Relaxed structures from a DFT study of Tl on Si's site at the coherent twin boundary on (111) in SiC (F-43m)

They can include metastable forms and reference structures, such as a clean host or a free molecule. Learned potentials proposed many of the starting structures, and made any amorphous part.

A guest at one site (C168Si167Tl, charge -1), relaxed in r2SCAN:
336
Lattice="9.2414 -5.3355 0 0 10.671 0 0 0 35.2273" pbc="T T T"
C 4.61 -2.661 1.857
C 7.7 -2.669 1.863
C 0 0 1.867
C 3.08 0.002 1.863
C 6.161 0 1.87
C 1.542 2.666 1.863
C 4.631 2.674 1.857
C 7.703 2.668 1.863
C 0 5.324 1.857
C 3.081 5.336 1.87
C 6.162 5.338 1.863
C 1.538 8.003 1.863
Si 6.148 -3.549 2.486
Si 1.54 -0.888 2.505
Si 4.616 -0.886 2.502
Si 7.701 -0.894 2.502
Si 0 1.778 2.505
Si 3.094 1.786 2.486
Si 6.166 1.781 2.502
Si 1.541 4.441 2.502
Si 4.625 4.45 2.502
Si 7.702 4.447 2.505
Si 0 7.099 2.486
Si 3.076 7.117 2.502
C 6.134 -3.541 4.347
C 3.108 1.795 4.347
C 0 7.083 4.347
C 1.538 -0.887 4.385
C 4.614 -0.882 4.384
C 7.699 -0.898 4.384
C 0 1.776 4.385
C 6.17 1.782 4.384
C 1.543 4.437 4.384
C 7.703 4.448 4.385
C 4.628 4.453 4.384
C 3.071 7.117 4.384
Si 7.666 -4.425 4.995
Si 3.072 -1.773 5.022
Si 6.149 -1.775 5.016
Si 1.575 0.91 4.995
Si 4.629 0.898 5.016
Si 7.704 0.878 5.016
Si 0 3.548 5.022
Si 3.092 3.56 5.016
Si 6.169 3.562 5.022
Si 1.537 6.214 5.016
Si 4.612 6.234 5.016
Si 0 8.852 4.995
C 7.476 -4.316 6.809
C 1.765 1.02 6.809
C 0 8.633 6.809
C 3.068 -1.771 6.908
C 6.128 -1.749 6.904
C 7.692 0.847 6.904
C 4.662 0.904 6.904
C 0 3.543 6.908
C 3.113 3.587 6.904
C 6.173 3.565 6.908
C 1.549 6.182 6.904
C 4.579 6.239 6.904
Si 4.606 -2.659 7.534
Si 7.659 -2.646 7.525
Tl 0 0 7.542
Si 3.119 0.026 7.525
Si 6.161 0.001 7.535
Si 7.703 2.622 7.525
Si 1.582 2.689 7.525
Si 4.635 2.677 7.534
Si 0 5.319 7.534
Si 3.08 5.336 7.535
Si 6.122 5.362 7.525
Si 1.537 7.957 7.525
C 4.616 -2.665 9.435
C 7.696 -2.672 9.434
C 3.079 0.007 9.434
C 6.161 0.001 9.438
C 1.545 2.664 9.434
C 4.624 2.671 9.435
C 7.707 2.666 9.434
C 0 5.332 9.435
C 3.08 5.336 9.438
C 6.162 5.343 9.434
C 1.534 8.002 9.434
C 0 0.001 9.716
Si 7.693 -4.441 10.112
Si 3.073 -1.774 10.051
Si 6.159 -1.779 10.058
Si 1.548 0.895 10.112
Si 4.62 0.892 10.058
Si 7.703 0.889 10.058
Si 0 3.55 10.051
Si 3.082 3.556 10.058
Si 6.168 3.562 10.051
Si 1.538 6.225 10.058
Si 4.621 6.227 10.058
Si 0 8.884 10.112
C 7.679 -4.433 12
C 3.077 -1.776 11.951
C 6.156 -1.777 11.956
C 1.562 0.903 12
C 4.623 0.894 11.956
C 7.703 0.886 11.956
C 0 3.554 11.951
C 3.085 3.558 11.956
C 6.164 3.56 11.951
C 1.538 6.221 11.956
C 4.617 6.229 11.956
C 0 8.868 12
Si 6.149 -3.55 12.597
Si 1.54 -0.889 12.59
Si 4.617 -0.886 12.575
Si 7.7 -0.893 12.575
Si 0 1.78 12.59
Si 3.091 1.786 12.597
Si 6.164 1.78 12.575
Si 1.541 4.443 12.575
Si 4.623 4.45 12.575
Si 7.7 4.447 12.59
Si 0 7.102 12.597
Si 3.076 7.116 12.575
C 6.152 -3.551 14.487
C 1.541 -0.889 14.483
C 4.618 -0.887 14.472
C 7.7 -0.891 14.472
C 0 1.781 14.483
C 3.089 1.784 14.487
C 6.163 1.78 14.472
C 1.54 4.444 14.472
C 4.622 4.448 14.472
C 7.699 4.446 14.483
C 0 7.104 14.487
C 3.078 7.116 14.472
Si 4.615 -2.664 15.1
Si 7.698 -2.667 15.099
Si 0 0.001 15.1
Si 3.081 0.003 15.099
Si 6.161 0.001 15.092
Si 1.542 2.669 15.099
Si 4.626 2.672 15.1
Si 7.702 2.666 15.099
Si 0 5.33 15.1
Si 3.08 5.336 15.092
Si 6.159 5.338 15.099
Si 1.539 8.002 15.099
C 4.617 -2.665 16.991
C 7.7 -2.667 16.991
C 0 0.001 16.992
C 3.081 0.001 16.991
C 6.161 0.001 16.986
C 1.541 2.669 16.991
C 4.624 2.67 16.991
C 7.701 2.667 16.991
C 0 5.332 16.991
C 3.08 5.336 16.986
C 6.16 5.337 16.991
C 1.54 8.003 16.991
Si 7.7 -4.445 17.612
Si 3.079 -1.777 17.614
Si 6.159 -1.777 17.611
Si 1.54 0.89 17.612
Si 4.622 0.891 17.611
Si 7.701 0.888 17.611
Si 0 3.556 17.614
Si 3.082 3.558 17.611
Si 6.162 3.558 17.614
Si 1.54 6.224 17.611
Si 4.619 6.226 17.611
Si 0 8.893 17.612
C 7.701 -4.446 19.503
C 3.08 -1.777 19.503
C 6.16 -1.777 19.502
C 1.54 0.89 19.503
C 4.621 0.89 19.502
C 7.701 0.889 19.502
C 0 3.557 19.503
C 3.081 3.558 19.502
C 6.162 3.558 19.503
C 1.54 6.225 19.502
C 4.62 6.226 19.502
C 0 8.893 19.503
Si 6.16 -3.556 20.125
Si 1.54 -0.888 20.126
Si 4.62 -0.888 20.125
Si 7.701 -0.889 20.125
Si 0 1.779 20.126
Si 3.081 1.779 20.125
Si 6.161 1.779 20.125
Si 1.54 4.446 20.125
Si 4.621 4.447 20.125
Si 7.701 4.447 20.126
Si 0 7.114 20.125
Si 3.08 7.115 20.125
C 6.161 -3.556 22.014
C 1.54 -0.889 22.015
C 4.621 -0.889 22.014
C 7.701 -0.889 22.014
C 0 1.779 22.015
C 3.081 1.779 22.014
C 6.161 1.779 22.014
C 1.54 4.447 22.014
C 4.621 4.447 22.014
C 7.701 4.447 22.015
C 0 7.114 22.014
C 3.08 7.114 22.014
Si 4.621 -2.667 22.639
Si 7.701 -2.667 22.639
Si 0 0.001 22.639
Si 3.08 0.001 22.639
Si 6.161 0.001 22.639
Si 1.54 2.668 22.639
Si 4.621 2.668 22.639
Si 7.701 2.668 22.639
Si 0 5.336 22.639
Si 3.08 5.336 22.639
Si 6.161 5.336 22.639
Si 1.54 8.004 22.639
C 4.621 -2.667 24.525
C 7.701 -2.667 24.525
C 0 0 24.525
C 3.081 0.001 24.525
C 6.161 0 24.525
C 1.54 2.668 24.525
C 4.621 2.668 24.525
C 7.701 2.668 24.525
C 0 5.336 24.525
C 3.081 5.336 24.525
C 6.161 5.336 24.525
C 1.54 8.004 24.525
Si 7.701 -4.446 25.156
Si 3.081 -1.778 25.156
Si 6.161 -1.778 25.156
Si 1.54 0.89 25.156
Si 4.621 0.89 25.156
Si 7.701 0.89 25.156
Si 0 3.557 25.156
Si 3.081 3.557 25.156
Si 6.161 3.557 25.156
Si 1.54 6.225 25.156
Si 4.621 6.225 25.156
Si 0 8.893 25.156
C 7.701 -4.446 27.046
C 3.081 -1.778 27.046
C 6.161 -1.778 27.046
C 1.541 0.89 27.046
C 4.621 0.89 27.046
C 7.701 0.89 27.046
C 0 3.557 27.046
C 3.081 3.557 27.046
C 6.161 3.557 27.046
C 1.54 6.225 27.046
C 4.621 6.225 27.046
C 0 8.893 27.046
Si 4.621 -2.667 27.673
Si 7.701 -2.667 27.673
Si 0 0 27.673
Si 3.081 0.001 27.673
Si 6.161 0 27.673
Si 1.541 2.668 27.673
Si 4.621 2.668 27.673
Si 7.702 2.668 27.673
Si 0 5.336 27.673
Si 3.081 5.336 27.673
Si 6.161 5.336 27.673
Si 1.54 8.004 27.673
C 4.621 -2.667 29.556
C 7.701 -2.667 29.556
C 0 0 29.555
C 3.081 0.001 29.556
C 6.161 0 29.556
C 1.541 2.668 29.556
C 4.621 2.668 29.556
C 7.702 2.668 29.556
C 0 5.336 29.556
C 3.081 5.336 29.556
C 6.161 5.336 29.556
C 1.54 8.004 29.556
Si 6.161 -3.557 30.187
Si 1.54 -0.889 30.186
Si 4.621 -0.889 30.187
Si 7.701 -0.889 30.187
Si 0 1.778 30.186
Si 3.081 1.779 30.187
Si 6.161 1.779 30.187
Si 1.541 4.447 30.187
Si 4.621 4.447 30.187
Si 7.702 4.447 30.186
Si 0 7.114 30.187
Si 3.081 7.114 30.187
C 6.161 -3.557 32.069
C 1.54 -0.888 32.066
C 4.621 -0.889 32.068
C 7.701 -0.889 32.068
C 0 1.778 32.066
C 3.081 1.779 32.069
C 6.161 1.779 32.068
C 1.541 4.446 32.068
C 4.621 4.447 32.068
C 7.702 4.447 32.066
C 0 7.114 32.069
C 3.081 7.114 32.068
Si 7.702 -4.446 32.7
Si 3.08 -1.777 32.698
Si 6.161 -1.778 32.701
Si 1.54 0.889 32.7
Si 4.621 0.89 32.701
Si 7.701 0.889 32.701
Si 0 3.556 32.698
Si 3.081 3.558 32.701
Si 6.162 3.558 32.698
Si 1.541 6.225 32.701
Si 4.621 6.225 32.701
Si 0 8.893 32.7
C 7.702 -4.446 34.58
C 3.078 -1.777 34.575
C 6.16 -1.778 34.581
C 1.54 0.889 34.58
C 4.622 0.89 34.581
C 7.701 0.889 34.581
C 0 3.554 34.575
C 3.081 3.558 34.581
C 6.164 3.559 34.575
C 1.54 6.224 34.581
C 4.62 6.226 34.581
C 0 8.893 34.58
Si 4.616 -2.665 35.21
Si 7.702 -2.668 35.213
Si 0 0 35.216
Si 3.08 0 35.213
Si 6.161 0 35.216
Si 1.54 2.668 35.213
Si 4.626 2.671 35.21
Si 7.702 2.669 35.213
Si 0 5.33 35.21
Si 3.081 5.336 35.216
Si 6.162 5.336 35.213
Si 1.54 8.004 35.213

A guest at one site (C168Si167Tl, charge -1), relaxed in r2SCAN:
336
Lattice="9.2414 -5.3355 0 0 10.671 0 0 0 35.2273" pbc="T T T"
C 4.62 -2.667 1.864
C 7.702 -2.668 1.866
C 0.001 0 1.867
C 3.081 0 1.867
C 6.16 0.001 1.864
C 1.541 2.668 1.867
C 4.621 2.668 1.866
C 7.703 2.668 1.864
C 0 5.334 1.864
C 3.081 5.334 1.864
C 6.162 5.337 1.864
C 1.541 8.004 1.866
Si 6.159 -3.555 2.497
Si 1.541 -0.888 2.502
Si 4.621 -0.889 2.499
Si 7.699 -0.888 2.497
Si 0.001 1.778 2.502
Si 3.08 1.778 2.502
Si 6.163 1.78 2.497
Si 1.541 4.446 2.499
Si 4.623 4.447 2.497
Si 7.702 4.447 2.499
Si 0.001 7.112 2.497
Si 3.08 7.112 2.497
C 6.157 -3.553 4.373
C 1.54 -0.889 4.381
C 4.62 -0.889 4.377
C 7.696 -0.887 4.373
C 0 1.779 4.381
C 3.081 1.779 4.381
C 6.165 1.782 4.373
C 1.54 4.446 4.377
C 4.626 4.448 4.373
C 7.702 4.447 4.377
C 0.001 7.109 4.373
C 3.08 7.109 4.373
Si 7.695 -4.442 5.007
Si 6.159 -1.777 5.014
Si 9.235 -1.775 5.007
Si 1.54 0.889 5.029
Si 4.627 0.894 5.007
Si 7.701 0.889 5.011
Si 3.087 3.561 5.007
Si 6.164 3.559 5.014
Si 1.54 6.222 5.014
Si 4.621 6.225 5.011
Si 0.001 8.885 5.007
Si 3.08 8.885 5.007
C 6.159 -1.777 6.897
C 9.228 -1.768 6.875
C 1.54 0.889 6.916
C 4.636 0.896 6.875
C 7.701 0.889 6.89
C 9.239 3.541 6.875
C 3.094 3.567 6.875
C 6.163 3.558 6.897
C 1.54 6.223 6.897
C 4.621 6.225 6.89
C 7.686 6.231 6.875
C 3.083 8.876 6.875
Si 7.703 -2.669 7.529
Si 3.115 -0.02 7.513
Si 6.167 0.001 7.537
Si 9.238 0.005 7.537
Si 1.54 2.707 7.513
Si 4.619 2.667 7.529
Si 7.699 2.662 7.537
Si 3.084 5.34 7.537
Si 6.155 5.336 7.537
Si 9.207 5.316 7.513
Si 1.54 8.006 7.529
Si 4.623 7.998 7.537
C 3.304 -0.129 9.333
C 1.54 2.926 9.333
C 9.017 5.206 9.333
C 7.71 -2.673 9.423
C 6.201 -0.008 9.43
C 9.228 0.039 9.43
C 7.674 2.637 9.43
C 4.612 2.663 9.423
C 6.12 5.327 9.43
C 3.093 5.375 9.43
C 1.54 8.013 9.423
C 4.648 7.972 9.43
Si 6.171 -1.784 10.049
Si 9.238 -1.737 10.042
Si 4.658 0.872 10.042
Si 9.207 3.533 10.042
Si 3.084 3.598 10.042
Si 6.151 3.551 10.049
Si 1.54 6.236 10.049
Si 7.663 6.207 10.042
Si 3.114 8.869 10.042
Tl 1.54 0.889 10.098
Si 7.701 0.889 10.059
Si 4.62 6.225 10.059
C 7.702 -4.446 11.949
C 3.079 -1.777 11.949
C 6.162 -1.779 11.947
C 4.619 0.89 11.949
C 0 3.555 11.949
C 3.08 3.555 11.949
C 6.159 3.556 11.947
C 1.54 6.226 11.947
C 0.001 8.894 11.949
C 7.701 0.889 11.955
C 4.62 6.225 11.955
C 1.54 0.889 12.257
Si 6.163 -3.557 12.574
Si 9.23 -3.551 12.63
Si 4.618 -0.888 12.571
Si 7.702 -0.891 12.574
Si 3.091 1.785 12.63
Si 6.158 1.778 12.574
Si 1.54 4.444 12.571
Si 4.619 4.445 12.574
Si 7.703 4.447 12.571
Si 0 7.116 12.574
Si 3.079 7.116 12.574
Si 1.54 9.77 12.63
C 6.158 -3.554 14.473
C 9.216 -3.543 14.519
C 4.618 -0.888 14.47
C 7.697 -0.889 14.473
C 3.104 1.793 14.519
C 6.163 1.782 14.473
C 1.54 4.445 14.47
C 4.624 4.447 14.473
C 7.702 4.448 14.47
C 0.001 7.111 14.473
C 3.078 7.111 14.473
C 1.54 9.754 14.519
Si 9.24 -5.336 15.107
Si 7.688 -2.661 15.116
Si 3.081 0 15.107
Si 6.158 0.003 15.092
Si 9.24 -0.003 15.092
Si 1.54 2.669 15.107
Si 4.632 2.675 15.116
Si 7.704 2.669 15.092
Si 3.081 5.333 15.092
Si 6.162 5.338 15.092
Si 1.54 7.99 15.116
Si 4.617 8.004 15.092
C 4.618 -2.667 16.989
C 7.691 -2.662 17.005
C 3.081 -0.001 17
C 6.159 0.002 16.989
C 9.24 -0.002 16.989
C 1.539 2.67 17
C 4.629 2.674 17.005
C 7.703 2.669 16.989
C 3.08 5.334 16.989
C 6.162 5.337 16.989
C 9.239 5.335 17
C 1.539 7.993 17.005
Si 7.699 -4.444 17.616
Si 6.155 -1.775 17.617
Si 9.238 -1.778 17.616
Si 1.539 0.89 17.616
Si 4.621 0.892 17.616
Si 7.7 0.89 17.609
Si 3.082 3.558 17.616
Si 6.166 3.561 17.617
Si 1.539 6.219 17.617
Si 4.62 6.225 17.609
Si 0 8.891 17.616
Si 3.079 8.891 17.616
C 7.7 -4.445 19.508
C 3.08 -1.779 19.508
C 6.157 -1.776 19.508
C 9.24 -1.778 19.508
C 1.54 0.89 19.508
C 4.621 0.89 19.508
C 7.7 0.89 19.503
C 3.081 3.558 19.508
C 6.164 3.56 19.508
C 1.54 6.221 19.508
C 4.62 6.225 19.503
C -0.001 8.892 19.508
Si 6.159 -3.556 20.127
Si 9.24 -3.556 20.128
Si 1.54 -0.889 20.128
Si 4.618 -0.888 20.13
Si 7.699 -0.888 20.127
Si 3.08 1.779 20.128
Si 6.161 1.78 20.127
Si 1.54 4.445 20.13
Si 4.621 4.447 20.127
Si 7.702 4.448 20.13
Si -0.001 7.113 20.127
Si 3.08 7.113 20.127
C 6.16 -3.556 22.018
C 1.54 -0.889 22.019
C 4.619 -0.888 22.02
C 7.7 -0.888 22.018
C -0.001 1.779 22.019
C 3.08 1.779 22.019
C 6.161 1.779 22.018
C 1.54 4.446 22.02
C 4.621 4.447 22.018
C 7.701 4.447 22.02
C -0.001 7.114 22.018
C 3.08 7.114 22.018
Si 4.62 -2.667 22.641
Si 7.7 -2.667 22.641
Si 0 0.001 22.642
Si 3.08 0.001 22.642
Si 6.16 0.001 22.641
Si 1.54 2.668 22.642
Si 4.621 2.669 22.641
Si 7.701 2.668 22.641
Si -0.001 5.336 22.641
Si 3.08 5.336 22.641
Si 6.161 5.336 22.641
Si 1.54 8.003 22.641
C 4.62 -2.667 24.529
C 7.701 -2.667 24.528
C 0 0.001 24.529
C 3.08 0.001 24.529
C 6.161 0.001 24.529
C 1.54 2.668 24.529
C 4.621 2.669 24.528
C 7.701 2.668 24.529
C 0 5.336 24.529
C 3.08 5.336 24.529
C 6.161 5.336 24.529
C 1.54 8.004 24.528
Si 7.701 -4.446 25.158
Si 3.08 -1.778 25.158
Si 6.16 -1.778 25.158
Si 1.54 0.89 25.159
Si 4.62 0.89 25.158
Si 7.701 0.89 25.158
Si 0 3.558 25.158
Si 3.08 3.558 25.158
Si 6.161 3.558 25.158
Si 1.54 6.225 25.158
Si 4.62 6.225 25.158
Si 0 8.893 25.158
C 7.701 -4.446 27.05
C 3.08 -1.778 27.05
C 6.161 -1.778 27.05
C 4.621 0.89 27.05
C 7.701 0.89 27.05
C 0 3.558 27.05
C 3.08 3.558 27.05
C 6.161 3.558 27.05
C 1.54 6.225 27.05
C 4.621 6.225 27.05
C 0 8.893 27.05
C 1.54 0.89 27.05
Si 4.621 -2.667 27.675
Si 7.701 -2.667 27.675
Si 0 0.001 27.675
Si 3.08 0.001 27.675
Si 6.161 0.001 27.675
Si 1.54 2.668 27.675
Si 4.621 2.668 27.675
Si 7.701 2.668 27.675
Si 0 5.336 27.675
Si 3.08 5.336 27.675
Si 6.161 5.336 27.675
Si 1.54 8.004 27.675
C 4.621 -2.667 29.559
C 7.701 -2.667 29.559
C 0 0.001 29.559
C 3.081 0.001 29.559
C 6.161 0.001 29.559
C 1.54 2.668 29.559
C 4.621 2.668 29.559
C 7.701 2.668 29.559
C 0 5.336 29.559
C 3.081 5.336 29.559
C 6.161 5.336 29.559
C 1.54 8.004 29.559
Si 6.161 -3.556 30.188
Si 1.54 -0.889 30.188
Si 4.621 -0.889 30.188
Si 7.701 -0.889 30.188
Si 0 1.779 30.188
Si 3.081 1.779 30.188
Si 6.161 1.779 30.188
Si 1.54 4.447 30.188
Si 4.621 4.447 30.188
Si 7.701 4.447 30.188
Si 0 7.115 30.188
Si 3.081 7.115 30.188
C 6.161 -3.557 32.07
C 1.54 -0.889 32.07
C 4.621 -0.889 32.07
C 7.701 -0.889 32.07
C 0 1.779 32.07
C 3.081 1.779 32.07
C 6.161 1.779 32.07
C 1.54 4.447 32.07
C 4.621 4.447 32.07
C 7.701 4.447 32.07
C 0 7.115 32.07
C 3.081 7.115 32.07
Si 7.702 -4.446 32.7
Si 3.081 -1.778 32.7
Si 6.161 -1.778 32.701
Si 1.54 0.89 32.701
Si 4.621 0.89 32.7
Si 7.701 0.89 32.7
Si 0 3.557 32.7
Si 3.081 3.557 32.7
Si 6.161 3.557 32.701
Si 1.54 6.225 32.701
Si 4.621 6.225 32.7
Si 0 8.893 32.7
C 7.702 -4.446 34.581
C 3.081 -1.778 34.581
C 6.161 -1.778 34.581
C 1.541 0.89 34.582
C 4.621 0.89 34.581
C 7.702 0.89 34.581
C 0.001 3.557 34.581
C 3.081 3.557 34.581
C 6.161 3.557 34.581
C 1.541 6.225 34.581
C 4.621 6.225 34.581
C 0.001 8.893 34.581
Si 4.621 -2.667 35.213
Si 7.702 -2.668 35.214
Si 0.001 0.001 35.214
Si 3.081 0.001 35.214
Si 6.161 0.001 35.213
Si 1.541 2.668 35.214
Si 4.621 2.668 35.214
Si 7.702 2.668 35.213
Si 0 5.335 35.213
Si 3.081 5.335 35.213
Si 6.162 5.336 35.213
Si 1.541 8.004 35.214
